Relaxed structures from a DFT study of interstitial H in amorphous In-Ga-Zn oxide (In:Ga:Zn = 1:3:2)

They can include metastable forms and reference structures, such as a clean host or a free molecule. Learned potentials proposed many of the starting structures, and made any amorphous part.

A periodic cell (Ga36HIn12O96Zn24, charge +1), relaxed in r2SCAN:
169
Lattice="12.9185 0 0 0 12.9185 0 0 0 12.9185" pbc="T T T"
O 2.45 2.272 0.047
Ga 10.465 4.757 0.17
O 10.751 11.831 0.241
O 2.109 5.179 0.365
Zn 4.769 8.837 0.483
O 6.71 3.167 0.649
Zn 7.007 6.604 0.623
Zn 6.49 1.321 0.67
O 4.735 10.89 0.667
O 7.134 12.37 0.662
Ga 11.098 1.712 0.877
O 1.31 7.908 0.908
O 11.486 3.527 1.116
O 0.613 10.787 1.185
In 2.68 11.329 1.171
O 11.438 8.071 1.292
O 8.646 9.906 1.386
In 9.023 12.075 1.396
O 12.574 0.753 1.476
O 5.413 5.599 1.459
Ga 12.116 11.896 1.462
O 9.339 5.299 1.587
Zn 1.451 1.574 1.655
O 9.692 1.186 1.921
Ga 5.763 12 1.912
Ga 5.645 3.888 2.006
H 9.107 4.468 2.03
Ga 0.007 7.357 2.098
O 7.543 7.425 2.195
O 2.585 0.145 2.31
Zn 10.237 9.222 2.305
In 2.244 4.744 2.399
O 4.809 8.371 2.366
O 5.954 0.852 2.581
O 0.995 3.134 2.713
O 3.971 3.401 2.719
O 0.138 5.649 2.718
Ga 12.272 3.959 2.779
Zn 6.86 9.06 2.808
Ga 5.044 6.655 2.919
O 11.428 10.821 2.905
O 2.609 10.229 2.962
Zn 8.943 6.602 3.191
O 5.965 10.764 3.224
Zn 2.775 8.28 3.28
O 3.207 6.282 3.435
Zn 0.598 10.299 3.423
O 8.713 11.801 3.444
O 6.735 3.67 3.488
O 0.631 8.339 3.547
Zn 9.987 1.747 3.826
O 10.018 8.096 3.854
Ga 6.712 1.832 3.962
O 10.992 3.537 4.027
Ga 2.406 12.714 4.117
Zn 4.214 10.356 4.199
Ga 10.329 11.595 4.231
Ga 3.728 2.629 4.401
O 6.011 6.392 4.443
O 11.11 0.264 4.588
Zn 7.304 11.203 4.604
O 0.796 11.897 4.596
O 8.811 5.362 4.717
O 2.332 1.487 4.827
O 8.302 1.669 4.788
Ga 7.021 4.906 4.947
O 7.395 9.167 4.876
O 3.917 12.075 4.87
O 3.9 8.652 5.008
Zn 12.878 7.398 5.071
O 5.305 1.929 5.204
Ga 9.186 8.819 5.301
Ga 10.452 4.748 5.39
Zn 3.162 5.71 5.434
O 3.061 3.85 5.596
Ga 12.588 12.914 5.643
O 9.923 10.515 5.662
O 11.703 6.054 5.842
In 5.783 8.067 5.886
O 1.516 6.648 6.115
O 6.739 12.243 6.082
Zn 4.783 0.122 6.22
O 12.602 8.921 6.343
Zn 8.024 0.813 6.502
O 12.746 1.553 6.523
O 6.258 4.308 6.478
In 1.833 2.419 6.712
O 4.225 6.682 6.761
In 2.748 8.186 6.816
O 9.468 7.954 6.875
O 10.347 3.885 7.02
O 2.319 10.235 6.993
Ga 5.458 2.763 7.116
O 9.755 0.314 7.166
Zn 0.278 5.506 7.16
O 6.947 6.928 7.188
O 3.876 1.619 7.327
Ga 0.544 10.198 7.34
O 12.442 11.786 7.303
O 5.498 9.649 7.367
In 10.847 1.983 7.612
Ga 6.425 11.223 7.611
In 10.131 11.267 7.637
In 11.398 7.889 7.683
O 6.836 1.69 7.828
O 0.815 3.846 7.83
In 5.499 5.751 8.088
Ga 8.288 7.529 8.225
O 4.882 12.217 8.153
O 8.082 11.04 8.358
O 4.884 3.841 8.624
Zn 10.549 5.025 8.61
In 3.86 10.37 8.633
O 1.624 1.406 8.74
O 12.196 6.313 8.7
O 10.667 9.547 8.7
Zn 0.173 0.081 8.792
Ga 3.392 0.613 8.845
O 3.042 8.43 8.938
O 0.337 9.442 9.093
O 9.157 6.179 9.164
O 11.976 1.603 9.367
O 9.3 2.211 9.37
Ga 0.414 2.943 9.396
O 2.597 11.904 9.429
Ga 7.577 1.629 9.513
O 7.757 8.378 9.778
O 5.427 6.853 9.902
O 11.549 4.036 9.977
O 10.287 11.674 10.035
Ga 1.629 8.487 10.071
Ga 11.723 10.182 10.073
Ga 8.466 11.481 10.108
Ga 4.898 3.129 10.282
O 7.337 0.021 10.405
O 3.925 1.553 10.372
Ga 6.04 8.532 10.428
O 5.211 10.194 10.393
O 12.797 11.793 10.492
Zn 12.748 5.58 10.584
Ga 10.476 2.712 10.671
O 6.71 2.851 10.682
O 1.128 3.944 10.764
Zn 8.353 6.696 10.811
Ga 1.655 11.461 10.925
O 1.208 6.965 11.006
Zn 11.218 12.669 11.41
O 4.153 4.24 11.517
O 1.873 9.731 11.476
Zn 4.942 6.022 11.572
O 11.823 9.133 11.603
O 7.856 10.641 11.594
In 5.97 11.707 11.726
O 9.357 3.78 11.945
O 7.061 5.617 11.896
O 10.974 1.535 11.98
Ga 7.506 3.846 12.033
Ga 2.394 3.853 12.041
Ga 3.406 0.996 12.097
O 11.476 5.983 12.191
O 9.177 7.743 12.268
O 2.327 12.441 12.301
O 3.894 7.438 12.385
Ga 10.984 7.734 12.441
O 6.458 8.397 12.394
O 5.053 0.482 12.597
Ga 2.186 6.893 12.585
Ga 8.138 9.209 12.681
Zn 0.434 9.366 12.808

A periodic cell (Ga36HIn12O96Zn24, charge +1), relaxed in HSE06:
169
Lattice="12.9185 0 0 0 12.9185 0 0 0 12.9185" pbc="T T T"
O 2.468 2.267 0.029
Ga 10.468 4.757 0.182
O 10.774 11.888 0.239
O 2.123 5.171 0.359
Zn 4.77 8.834 0.488
O 6.688 3.154 0.649
Zn 6.981 6.625 0.637
Zn 6.46 1.302 0.673
O 4.729 10.892 0.69
O 7.141 12.354 0.661
Ga 11.106 1.705 0.867
O 1.294 7.895 0.893
O 11.487 3.521 1.115
O 0.626 10.8 1.177
In 2.686 11.348 1.185
O 11.437 8.052 1.295
O 8.741 9.947 1.31
In 9.038 12.08 1.382
O 12.581 0.761 1.474
O 5.431 5.601 1.495
Ga 12.13 11.905 1.46
Zn 1.457 1.579 1.641
O 9.368 5.287 1.613
O 9.703 1.179 1.91
Ga 5.794 11.965 1.917
Ga 5.649 3.885 2.013
H 9.155 4.461 2.063
Ga 0.007 7.349 2.094
O 7.625 7.489 2.147
O 2.578 0.148 2.322
Zn 10.235 9.214 2.303
In 2.236 4.739 2.384
O 4.818 8.342 2.376
O 5.96 0.822 2.582
O 1 3.138 2.707
O 3.973 3.418 2.732
O 0.142 5.638 2.693
Ga 12.276 3.951 2.773
Ga 4.993 6.626 2.947
Zn 6.787 8.989 2.885
O 11.449 10.826 2.9
O 2.61 10.221 2.955
Zn 8.955 6.607 3.19
O 5.964 10.747 3.244
Zn 2.758 8.28 3.313
O 3.179 6.267 3.447
Zn 0.601 10.301 3.413
O 8.73 11.773 3.423
O 6.731 3.66 3.493
O 0.627 8.329 3.545
Zn 9.984 1.729 3.817
O 10.013 8.111 3.869
Ga 6.704 1.823 3.957
O 10.993 3.525 4.013
Ga 2.397 12.732 4.127
Zn 4.195 10.367 4.208
Ga 10.338 11.578 4.221
Ga 3.727 2.643 4.413
O 6.031 6.41 4.429
O 11.101 0.246 4.602
Zn 7.325 11.195 4.6
O 0.795 11.908 4.594
O 8.812 5.353 4.713
O 2.335 1.5 4.837
O 8.292 1.643 4.772
Ga 7.022 4.908 4.941
O 7.391 9.154 4.908
O 3.889 12.076 4.892
O 3.902 8.652 5.021
Zn 12.87 7.406 5.088
O 5.303 1.932 5.196
Ga 9.188 8.816 5.32
Ga 10.454 4.728 5.379
Zn 3.123 5.707 5.467
O 3.047 3.85 5.608
Ga 12.584 12.911 5.645
O 9.908 10.521 5.665
O 11.715 6.017 5.808
In 5.775 8.067 5.903
O 1.51 6.674 6.15
O 6.745 12.235 6.08
Zn 4.792 0.128 6.214
O 12.576 8.923 6.353
Zn 8.028 0.813 6.501
O 12.748 1.546 6.524
O 6.244 4.313 6.463
In 1.831 2.418 6.716
O 4.224 6.684 6.766
In 2.759 8.189 6.836
O 9.475 7.951 6.894
O 10.351 3.866 7.008
O 2.306 10.219 7.009
Ga 5.471 2.769 7.121
O 9.759 0.324 7.185
Zn 0.249 5.502 7.157
O 6.935 6.925 7.186
O 3.893 1.629 7.328
Ga 0.533 10.192 7.344
O 12.447 11.783 7.296
O 5.492 9.654 7.372
In 10.858 1.982 7.621
Ga 6.425 11.223 7.609
In 10.12 11.279 7.631
In 11.395 7.92 7.713
O 6.849 1.702 7.831
O 0.818 3.847 7.827
In 5.494 5.757 8.088
O 4.881 12.214 8.147
Ga 8.281 7.502 8.223
O 8.081 11.06 8.358
O 4.914 3.852 8.627
Zn 10.523 5.016 8.601
In 3.862 10.378 8.637
O 1.638 1.407 8.719
O 12.156 6.318 8.687
O 10.674 9.583 8.697
Zn 0.184 0.086 8.777
Ga 3.402 0.618 8.836
O 3.038 8.449 8.943
O 0.322 9.426 9.091
O 9.108 6.138 9.16
O 11.992 1.606 9.352
O 9.303 2.221 9.382
Ga 0.414 2.946 9.388
O 2.613 11.91 9.436
Ga 7.582 1.639 9.519
O 7.752 8.367 9.762
O 5.429 6.867 9.891
O 11.54 4.035 9.967
Ga 1.623 8.489 10.068
Ga 11.721 10.195 10.083
Ga 8.47 11.493 10.106
O 10.288 11.675 10.051
Ga 4.903 3.131 10.278
O 7.348 0.03 10.406
O 3.923 1.563 10.361
Ga 6.049 8.544 10.425
O 5.209 10.198 10.394
O 12.809 11.797 10.479
Zn 12.735 5.579 10.583
Ga 10.458 2.741 10.685
O 6.709 2.855 10.689
O 1.117 3.933 10.765
Zn 8.336 6.693 10.813
Ga 1.662 11.465 10.923
O 1.216 6.96 10.995
Zn 11.233 12.696 11.396
O 4.139 4.248 11.489
O 1.862 9.733 11.461
Zn 4.933 6.031 11.55
O 11.822 9.135 11.606
O 7.832 10.625 11.56
In 5.981 11.702 11.716
O 7.047 5.615 11.913
O 10.987 1.562 11.97
Ga 2.393 3.848 12.029
Ga 7.493 3.849 12.047
O 9.345 3.791 11.963
Ga 3.414 0.986 12.078
O 11.462 5.985 12.191
O 9.182 7.754 12.237
O 2.34 12.434 12.301
O 3.888 7.428 12.402
Ga 10.98 7.738 12.444
O 6.461 8.408 12.393
O 5.062 0.466 12.555
Ga 2.18 6.886 12.578
Ga 8.15 9.213 12.671
Zn 0.44 9.371 12.807

A periodic cell (Ga36HIn12O96Zn24, charge -1), relaxed in r2SCAN:
169
Lattice="12.9185 0 0 0 12.9185 0 0 0 12.9185" pbc="T T T"
O 2.341 2.282 0.106
O 10.844 11.578 0.081
O 4.451 10.558 0.168
O 4.715 0.26 0.34
Ga 10.369 4.781 0.285
O 2.006 5.151 0.371
Zn 4.707 8.696 0.362
O 7.033 12.267 0.565
Ga 11.075 1.719 0.738
O 6.877 3.086 0.807
Zn 7.451 6.217 0.756
O 1.298 7.898 0.848
O 9.441 0.939 0.891
In 8.944 11.799 0.983
In 2.765 11.322 1.103
O 11.369 3.5 1.23
O 11.459 8.106 1.234
O 0.622 10.778 1.207
O 5.51 5.472 1.423
O 9.213 5.566 1.427
O 8.528 9.685 1.358
Ga 12.082 11.854 1.401
O 12.413 0.737 1.562
Zn 1.331 1.549 1.691
Zn 8.076 1.889 1.779
Ga 5.773 12.651 1.81
Ga 5.69 3.775 2.073
Ga 0.018 7.363 2.062
O 2.462 0.112 2.32
O 7.289 7.33 2.321
O 4.854 8.412 2.31
Zn 10.253 9.203 2.279
In 2.285 4.748 2.398
Zn 6.82 9.254 2.591
O 0.988 3.154 2.722
O 3.981 3.329 2.749
O 0.118 5.673 2.726
O 6.454 1.175 2.757
H 9.151 2.603 2.833
Ga 12.269 3.983 2.819
Ga 5.427 6.726 2.773
O 11.333 10.848 2.846
O 2.635 10.195 2.892
O 5.8 11.118 2.927
Zn 8.933 6.519 3.135
Zn 2.921 8.254 3.202
O 8.656 11.928 3.159
Zn 0.655 10.307 3.331
O 3.269 6.291 3.37
O 0.596 8.365 3.503
O 6.656 3.818 3.687
O 9.89 8.104 3.801
Zn 4.249 10.447 4.036
Ga 10.205 11.724 4.069
Ga 2.34 12.735 4.128
Zn 9.966 2.03 4.158
O 11.158 3.666 4.244
Ga 6.792 2.076 4.323
Zn 7.176 11.425 4.331
O 11.013 0.37 4.539
Ga 3.708 2.672 4.461
O 5.91 6.416 4.52
O 0.715 11.912 4.549
O 7.261 9.338 4.685
O 8.799 5.452 4.82
O 2.324 1.504 4.873
O 3.849 12.095 4.883
Zn 12.902 7.454 5.05
O 3.897 8.763 4.971
Ga 7.007 5.051 5.118
O 8.33 1.898 5.228
Ga 9.042 8.949 5.168
O 5.249 1.954 5.349
Zn 3.213 5.771 5.326
Ga 10.445 4.879 5.481
O 9.807 10.639 5.52
O 3.024 3.905 5.627
Ga 12.497 12.914 5.599
In 5.751 8.13 5.818
O 11.652 6.216 5.945
O 6.72 12.238 6.008
O 1.515 6.683 6.088
Zn 4.696 0.116 6.261
O 12.536 8.964 6.297
O 12.722 1.534 6.507
O 6.233 4.305 6.601
Zn 7.967 0.719 6.7
In 1.8 2.429 6.741
O 4.189 6.715 6.747
O 9.342 8.139 6.782
In 2.751 8.241 6.768
O 2.28 10.27 6.997
O 10.328 3.93 7.063
O 6.9 6.915 7.109
O 9.763 0.286 7.191
Zn 0.344 5.591 7.224
Ga 5.421 2.749 7.25
O 5.484 9.62 7.34
Ga 0.498 10.199 7.314
O 12.391 11.787 7.254
O 3.813 1.625 7.44
Ga 6.398 11.198 7.539
In 10.786 2.004 7.58
In 11.302 7.858 7.565
In 10.098 11.216 7.566
O 0.767 3.862 7.824
O 6.759 1.637 7.964
In 5.43 5.755 8.089
Ga 8.231 7.57 8.136
O 4.874 12.197 8.096
O 8.053 11.048 8.308
Zn 10.574 5.067 8.638
O 10.635 9.519 8.646
In 3.854 10.378 8.634
O 4.842 3.819 8.738
O 12.181 6.367 8.708
Zn 0.111 0.092 8.75
O 1.587 1.42 8.822
O 3.02 8.441 8.917
Ga 3.349 0.638 8.966
O 0.298 9.429 9.043
O 9.14 6.224 9.051
O 11.935 1.627 9.273
Ga 0.368 2.956 9.402
O 9.258 2.119 9.455
O 2.623 11.903 9.466
Ga 7.533 1.533 9.637
O 7.718 8.366 9.712
O 5.452 6.751 9.926
O 11.535 4.034 9.97
Ga 1.579 8.486 10.031
Ga 11.68 10.147 10.038
O 10.232 11.639 10.01
Ga 8.402 11.402 10.093
O 5.307 10.192 10.258
Ga 4.892 3.07 10.389
Ga 5.991 8.48 10.366
O 12.762 11.773 10.393
O 7.223 12.813 10.432
O 4.018 1.411 10.57
Zn 12.717 5.575 10.614
Ga 10.495 2.682 10.681
O 1.131 3.951 10.743
Zn 8.267 6.621 10.713
O 6.69 2.771 10.771
Ga 1.604 11.474 10.92
O 1.192 6.946 10.954
O 1.794 9.729 11.426
Zn 11.196 12.655 11.359
O 11.82 9.049 11.532
O 4.142 4.171 11.615
Zn 5.087 5.926 11.701
O 7.984 10.611 11.675
O 11.372 1.57 11.852
O 7.12 5.485 11.887
In 5.893 11.577 11.861
O 9.404 3.658 12.011
Ga 7.542 3.694 12.127
Ga 2.354 3.832 12.063
O 11.482 5.912 12.223
O 9.175 7.647 12.154
Ga 3.358 0.962 12.31
O 6.415 8.306 12.258
O 2.134 12.5 12.312
O 3.872 7.256 12.353
Ga 10.976 7.667 12.407
Ga 2.144 6.841 12.54
Ga 8.073 9.039 12.579
Zn 0.389 9.379 12.798

A periodic cell (Ga36HIn12O96Zn24, charge -1), relaxed in HSE06:
169
Lattice="12.9185 0 0 0 12.9185 0 0 0 12.9185" pbc="T T T"
O 2.362 2.268 0.085
O 10.831 11.595 0.101
O 4.449 10.563 0.176
O 4.755 0.261 0.31
Ga 10.366 4.777 0.283
O 2.021 5.14 0.366
Zn 4.707 8.694 0.358
O 7.051 12.231 0.566
Ga 11.079 1.716 0.738
O 6.868 3.101 0.806
Zn 7.461 6.21 0.754
O 1.274 7.88 0.831
O 9.456 0.939 0.957
In 8.953 11.812 1.031
In 2.762 11.315 1.104
O 11.365 3.497 1.226
O 11.449 8.096 1.234
O 0.621 10.782 1.202
O 8.534 9.697 1.344
O 5.531 5.48 1.446
O 9.219 5.569 1.425
Ga 12.083 11.855 1.406
O 12.425 0.735 1.541
Zn 1.345 1.549 1.675
Zn 8.077 1.922 1.784
Ga 5.792 12.649 1.796
Ga 5.687 3.784 2.082
Ga 0.011 7.362 2.061
O 2.474 0.102 2.314
O 7.312 7.345 2.313
O 4.871 8.405 2.312
Zn 10.255 9.204 2.28
In 2.279 4.754 2.391
Zn 6.836 9.27 2.597
O 0.993 3.161 2.701
O 0.108 5.668 2.706
O 6.46 1.171 2.751
O 3.98 3.343 2.758
Ga 12.272 3.981 2.809
Ga 5.489 6.743 2.774
O 11.325 10.857 2.843
H 9.138 2.654 2.85
O 2.64 10.173 2.875
O 5.801 11.131 2.932
Zn 8.943 6.518 3.14
Zn 2.957 8.239 3.213
O 8.663 11.906 3.184
Zn 0.672 10.301 3.328
O 3.228 6.278 3.389
O 0.564 8.364 3.5
O 6.651 3.815 3.694
O 9.872 8.118 3.806
Zn 4.237 10.459 4.033
Ga 10.213 11.714 4.085
Ga 2.341 12.753 4.124
Zn 9.966 2.023 4.162
O 11.165 3.662 4.235
Ga 6.787 2.072 4.317
Zn 7.169 11.426 4.344
Ga 3.709 2.685 4.468
O 5.934 6.428 4.52
O 0.721 11.924 4.534
O 11.018 0.357 4.552
O 7.26 9.34 4.7
O 8.805 5.437 4.821
O 2.329 1.515 4.872
O 3.828 12.095 4.893
O 3.907 8.769 4.982
Ga 7.01 5.05 5.12
Zn 12.911 7.459 5.064
O 8.321 1.874 5.215
Ga 9.039 8.952 5.182
O 5.248 1.962 5.345
Zn 3.182 5.769 5.339
Ga 10.453 4.864 5.477
O 9.812 10.635 5.536
O 3.017 3.9 5.64
Ga 12.508 12.91 5.602
In 5.747 8.133 5.824
O 11.65 6.205 5.941
O 6.714 12.242 6.02
O 1.512 6.7 6.12
Zn 4.699 0.121 6.256
O 12.529 8.96 6.31
O 12.734 1.529 6.507
O 6.233 4.309 6.599
Zn 7.972 0.725 6.708
In 1.805 2.429 6.743
O 4.188 6.715 6.745
O 9.338 8.126 6.789
In 2.764 8.24 6.779
O 2.27 10.248 7.008
O 10.344 3.908 7.054
O 6.884 6.919 7.106
O 9.773 0.292 7.207
Zn 0.326 5.588 7.231
O 12.406 11.786 7.249
Ga 5.429 2.753 7.251
O 5.481 9.626 7.343
Ga 0.492 10.189 7.326
O 3.823 1.63 7.438
Ga 6.392 11.2 7.545
In 10.808 1.997 7.588
In 11.293 7.862 7.557
In 10.093 11.226 7.571
O 0.775 3.859 7.825
O 6.764 1.646 7.97
In 5.422 5.759 8.081
Ga 8.223 7.545 8.131
O 4.864 12.193 8.097
O 8.051 11.07 8.307
Zn 10.553 5.054 8.634
O 10.659 9.538 8.623
In 3.853 10.38 8.635
Zn 0.124 0.091 8.749
O 4.856 3.828 8.732
O 12.146 6.37 8.7
O 1.6 1.422 8.807
O 3.019 8.452 8.919
Ga 3.356 0.634 8.957
O 9.104 6.192 9.046
O 0.302 9.427 9.053
O 11.951 1.628 9.27
Ga 0.375 2.954 9.396
O 9.258 2.121 9.463
O 2.619 11.903 9.461
Ga 7.534 1.54 9.643
O 7.714 8.356 9.696
O 5.447 6.766 9.906
O 11.525 4.028 9.966
Ga 1.584 8.485 10.034
Ga 11.682 10.144 10.037
O 10.23 11.623 10.019
Ga 8.4 11.416 10.09
O 5.293 10.191 10.261
Ga 4.889 3.07 10.377
Ga 5.997 8.489 10.358
O 12.765 11.771 10.396
O 7.228 12.823 10.437
O 4.018 1.415 10.556
Zn 12.705 5.571 10.614
Ga 10.482 2.692 10.687
Zn 8.26 6.629 10.714
O 6.683 2.774 10.772
O 1.118 3.938 10.751
O 1.196 6.94 10.945
Ga 1.608 11.472 10.916
O 1.786 9.73 11.422
Zn 11.194 12.643 11.364
O 11.806 9.052 11.534
O 4.129 4.177 11.585
O 7.942 10.591 11.634
Zn 5.072 5.936 11.668
O 11.333 1.563 11.851
O 7.11 5.487 11.884
In 5.9 11.56 11.865
O 9.39 3.66 12.018
Ga 7.528 3.701 12.123
Ga 2.355 3.823 12.056
O 11.461 5.915 12.216
O 9.169 7.661 12.15
O 6.414 8.31 12.25
Ga 3.381 0.948 12.299
O 2.164 12.484 12.306
O 3.861 7.252 12.36
Ga 10.966 7.669 12.409
Ga 2.137 6.83 12.536
Ga 8.069 9.05 12.574
Zn 0.387 9.374 12.794

A periodic cell (Ga36In12O96Zn24), relaxed in r2SCAN:
168
Lattice="12.9185 0 0 0 12.9185 0 0 0 12.9185" pbc="T T T"
O 4.931 0.346 0.095
O 2.395 2.255 0.067
O 10.739 11.811 0.211
Ga 10.351 4.807 0.253
O 2.044 5.148 0.365
Zn 4.752 8.776 0.394
O 4.685 10.731 0.406
O 7.246 12.576 0.616
O 6.821 3.065 0.695
Zn 7.423 6.215 0.759
Ga 11.04 1.751 0.879
O 1.298 7.893 0.873
In 2.726 11.262 1.084
O 11.421 3.557 1.154
O 11.455 8.068 1.243
O 0.592 10.791 1.196
In 8.966 11.722 1.238
Zn 7.702 1.501 1.339
O 5.492 5.451 1.399
O 9.195 5.566 1.407
O 8.513 9.646 1.368
O 12.472 0.766 1.541
Ga 12.086 11.891 1.462
Zn 1.405 1.545 1.675
Ga 5.68 12.457 1.696
O 9.559 1.298 1.899
Ga 5.667 3.742 2.014
Ga 0.016 7.342 2.074
O 2.567 0.093 2.273
O 7.268 7.287 2.343
O 4.835 8.383 2.322
Zn 10.248 9.129 2.303
In 2.287 4.732 2.395
O 6.209 1.096 2.645
Zn 6.816 9.176 2.64
O 0.99 3.138 2.7
O 3.967 3.318 2.721
Ga 12.271 3.974 2.781
O 0.13 5.658 2.754
Ga 5.378 6.68 2.776
O 11.315 10.803 2.838
O 2.632 10.16 2.865
O 5.866 11.033 2.919
Zn 8.92 6.47 3.136
Zn 2.901 8.214 3.21
O 8.666 11.792 3.306
O 3.283 6.264 3.364
Zn 0.66 10.27 3.354
O 0.588 8.34 3.522
O 6.693 3.74 3.588
O 9.872 8.054 3.822
Zn 10 1.815 3.869
Zn 4.259 10.385 4.013
O 11.026 3.552 4.076
Ga 2.392 12.702 4.09
Ga 6.742 1.966 4.162
Ga 10.252 11.617 4.163
Ga 3.71 2.633 4.425
Zn 7.13 11.348 4.4
O 11.082 0.261 4.541
O 5.89 6.357 4.515
O 0.763 11.886 4.517
O 7.254 9.279 4.73
O 2.33 1.463 4.841
O 8.787 5.379 4.793
O 3.894 12.048 4.848
O 8.359 1.717 4.899
Ga 6.992 4.968 5.04
Zn 12.892 7.373 5.045
O 3.882 8.726 4.971
Ga 9.031 8.88 5.204
O 5.267 1.928 5.291
Zn 3.227 5.729 5.327
Ga 10.428 4.753 5.421
O 3.034 3.861 5.603
O 9.855 10.535 5.59
Ga 12.556 12.866 5.612
In 5.729 8.086 5.836
O 11.645 6.099 5.888
O 6.722 12.234 6.031
O 1.515 6.615 6.071
Zn 4.716 0.093 6.232
O 12.586 8.873 6.341
O 12.752 1.48 6.539
Zn 8.019 0.753 6.554
O 6.24 4.287 6.554
In 1.821 2.404 6.731
O 4.177 6.691 6.749
O 9.342 8.063 6.805
In 2.714 8.193 6.766
O 10.342 3.853 7.035
O 2.276 10.228 6.985
O 6.881 6.916 7.145
O 9.766 0.269 7.169
Ga 5.427 2.737 7.182
Zn 0.316 5.527 7.19
O 5.486 9.625 7.345
Ga 0.502 10.15 7.349
O 12.417 11.748 7.269
O 3.831 1.598 7.386
In 10.832 1.952 7.631
In 11.287 7.806 7.566
Ga 6.403 11.2 7.563
In 10.101 11.204 7.6
O 0.758 3.816 7.822
O 6.813 1.646 7.852
In 5.426 5.739 8.087
O 4.865 12.198 8.111
Ga 8.217 7.55 8.167
O 8.055 11.026 8.334
Zn 10.546 5.019 8.607
O 10.68 9.499 8.646
In 3.842 10.359 8.607
O 4.827 3.804 8.672
O 12.171 6.315 8.688
Zn 0.166 0.063 8.751
O 1.617 1.411 8.81
Ga 3.377 0.604 8.918
O 3.026 8.419 8.918
O 9.144 6.208 9.072
O 0.344 9.456 9.11
O 11.962 1.562 9.367
O 9.278 2.132 9.408
Ga 0.383 2.922 9.41
O 2.578 11.884 9.422
Ga 7.546 1.567 9.54
O 7.708 8.379 9.733
O 5.416 6.776 9.915
O 11.524 3.999 9.96
O 10.234 11.602 10.033
Ga 1.623 8.476 10.068
Ga 11.697 10.138 10.05
Ga 8.406 11.407 10.107
Ga 4.88 3.084 10.332
O 5.254 10.213 10.298
Ga 5.967 8.498 10.365
O 7.254 12.86 10.391
O 4.031 1.417 10.499
O 12.756 11.778 10.461
Zn 12.71 5.563 10.594
Ga 10.436 2.713 10.702
O 6.695 2.808 10.674
Zn 8.276 6.638 10.729
O 1.112 3.933 10.759
Ga 1.613 11.452 10.909
O 1.184 6.948 10.982
Zn 11.179 12.663 11.351
O 1.844 9.726 11.479
O 4.142 4.195 11.561
O 11.792 9.109 11.591
Zn 5.047 5.977 11.694
O 7.9 10.669 11.704
In 5.936 11.706 11.777
O 7.081 5.536 11.874
O 10.964 1.511 11.989
O 9.35 3.73 11.969
Ga 2.37 3.828 12.049
Ga 7.495 3.751 12.047
O 9.169 7.694 12.149
Ga 3.416 0.953 12.242
O 11.457 5.93 12.176
O 6.396 8.325 12.261
O 2.244 12.449 12.292
O 3.868 7.348 12.37
Ga 10.968 7.677 12.404
Ga 2.158 6.85 12.56
Ga 8.046 9.065 12.565
Zn 0.394 9.359 12.81
